Relaxed crystal structures

GeW2O6 (P42/mnm), relaxed in r2SCAN:
{"group": "P4_2/mnm", "cell": {"a": 4.736, "c": 8.445}, "sites": [["Ge", "2a", 0, 0, 0], ["W", "4e", 0, 0, 0.3551], ["O", "4f", 0.2691, 0.2691, 0], ["O", "8j", 0.3008, 0.3008, 0.3351]]}

TiNb2O6 (P42/mnm), relaxed in r2SCAN:
{"group": "P4_2/mnm", "cell": {"a": 4.757, "c": 9.061}, "sites": [["Ti", "2a", 0, 0, 0], ["Nb", "4e", 0, 0, 0.3382], ["O", "4f", 0.2927, 0.2927, 0], ["O", "8j", 0.3027, 0.3027, 0.3357]]}

CrW2O6 (P42/mnm), relaxed in r2SCAN:
{"group": "P4_2/mnm", "cell": {"a": 4.74, "c": 8.509}, "sites": [["Cr", "2a", 0, 0, 0], ["W", "4e", 0, 0, 0.3508], ["O", "4f", 0.2775, 0.2775, 0], ["O", "8j", 0.2935, 0.2935, 0.3306]]}

TaNb2O6 (P42/mnm), relaxed in PBEsol:
{"group": "P4_2/mnm", "cell": {"a": 4.919, "c": 8.728}, "sites": [["Ta", "2a", 0, 0, 0], ["Nb", "4e", 0, 0, 0.3465], ["O", "4f", 0.2811, 0.2811, 0], ["O", "8j", 0.2959, 0.2959, 0.3356]]}

TaNb2O6 (Pbcn), relaxed in r2SCAN:
{"group": "Pbcn", "cell": {"a": 14.547, "b": 5.798, "c": 5.018}, "sites": [["Ta", "4c", 0, 0.1572, 0.25], ["Nb", "8d", 0.1684, 0.3772, 0.7662], ["O", "8d", 0.0829, 0.3625, 0.4246], ["O", "8d", 0.0738, 0.119, 0.9216], ["O", "8d", 0.2526, 0.1361, 0.6194]]}

TaNb2O6 (P21/c), relaxed in r2SCAN:
{"group": "P2_1/c", "cell": {"a": 5.07, "b": 14.575, "c": 5.761, "beta": 93.62}, "sites": [["Ta", "4e", 0.2598, 0.0006, 0.1603], ["Nb", "4e", 0.7879, 0.1715, 0.3627], ["Nb", "4e", 0.2362, 0.1645, 0.6152], ["O", "4e", 0.4305, 0.0897, 0.363], ["O", "4e", 0.9071, 0.0773, 0.6277], ["O", "4e", 0.9273, 0.0749, 0.1095], ["O", "4e", 0.4148, 0.0692, 0.8734], ["O", "4e", 0.6143, 0.2625, 0.1077], ["O", "4e", 0.1188, 0.2478, 0.8501]]}

TaNb2O6 (P-421m), relaxed in r2SCAN:
{"group": "P-42_1m", "cell": {"a": 4.859, "c": 9.018}, "sites": [["Ta", "2c", 0, 0.5, 0.0889], ["Nb", "2c", 0, 0.5, 0.4415], ["Nb", "2c", 0, 0.5, 0.7397], ["O", "4e", 0.1991, 0.6991, 0.2438], ["O", "4e", 0.204, 0.704, 0.9253], ["O", "4e", 0.2205, 0.7205, 0.5971]]}
